Relaxed structures: Y2C3N6

In Y2C3N6, every Y atom was replaced by In or Lu. Each began in the structure of Y2C3N6, and the atoms and the lattice relaxed within its symmetry.

Y2C3N6 (C2/m), relaxed in PBEsol (GPAW):
{"group": "C2/m", "cell": {"a": 14.087, "b": 3.735, "c": 5.205, "beta": 95.43}, "sites": [["C", "2a", 0, 0, 0], ["C", "4i", 0.1716, 0.5, 0.0954], ["N", "4i", 0.013, 0, 0.2369], ["N", "4i", 0.156, 0.5, 0.862], ["N", "4i", 0.1905, 0.5, 0.3343], ["Y", "4i", 0.1342, 0, 0.5707]]}

In2C3N6 (C2/m), relaxed in HSE06 (VASP):
{"group": "C2/m", "cell": {"a": 13.487, "b": 3.659, "c": 5.205, "beta": 91.02}, "sites": [["C", "2a", 0, 0, 0], ["C", "4i", 0.172, 0.5, 0.8843], ["In", "4i", 0.1371, 0, 0.4314], ["N", "4i", 0.0039, 0, 0.7655], ["N", "4i", 0.1618, 0.5, 0.1094], ["N", "4i", 0.1874, 0.5, 0.6436]]}

In2C3N6 (C2/m), relaxed in PBEsol (GPAW):
{"group": "C2/m", "cell": {"a": 13.39, "b": 3.617, "c": 5.19, "beta": 90.23}, "sites": [["C", "2a", 0, 0, 0], ["C", "4i", 0.172, 0.5, 0.8889], ["In", "4i", 0.1363, 0, 0.4315], ["N", "4i", 0.0062, 0, 0.7634], ["N", "4i", 0.1608, 0.5, 0.1171], ["N", "4i", 0.1884, 0.5, 0.6471]]}

Lu2C3N6 (C2/m), relaxed in HSE06 (VASP):
{"group": "C2/m", "cell": {"a": 14.106, "b": 3.71, "c": 5.168, "beta": 95.85}, "sites": [["C", "2a", 0, 0, 0], ["C", "4i", 0.1715, 0.5, 0.0938], ["Lu", "4i", 0.1339, 0, 0.5687], ["N", "4i", 0.0119, 0, 0.2373], ["N", "4i", 0.1562, 0.5, 0.8603], ["N", "4i", 0.1902, 0.5, 0.3334]]}

Lu2C3N6 (C2/m), relaxed in PBEsol (GPAW):
{"group": "C2/m", "cell": {"a": 13.877, "b": 3.642, "c": 5.16, "beta": 95.32}, "sites": [["C", "2a", 0, 0, 0], ["C", "4i", 0.1716, 0.5, 0.0951], ["Lu", "4i", 0.1337, 0, 0.5694], ["N", "4i", 0.0132, 0, 0.2388], ["N", "4i", 0.1559, 0.5, 0.86], ["N", "4i", 0.1908, 0.5, 0.3361]]}

Lu2C3N6 (C2/m), held on the lattice of Y2C3N6, relaxed in HSE06 (VASP):
{"group": "C2/m", "cell": {"a": 14.285, "b": 3.786, "c": 5.205, "beta": 96.02}, "sites": [["C", "2a", 0, 0, 0], ["C", "4i", 0.1715, 0.5, 0.0926], ["Lu", "4i", 0.134, 0, 0.5679], ["N", "4i", 0.0111, 0, 0.2363], ["N", "4i", 0.1563, 0.5, 0.8601], ["N", "4i", 0.1898, 0.5, 0.3315]]}

Lu2C3N6 (C2/m), held on the lattice of Y2C3N6, relaxed in PBEsol (GPAW):
{"group": "C2/m", "cell": {"a": 14.087, "b": 3.735, "c": 5.205, "beta": 95.43}, "sites": [["C", "2a", 0, 0, 0], ["C", "4i", 0.1716, 0.5, 0.0938], ["Lu", "4i", 0.1339, 0, 0.5682], ["N", "4i", 0.0121, 0, 0.2377], ["N", "4i", 0.1561, 0.5, 0.8599], ["N", "4i", 0.1903, 0.5, 0.3339]]}
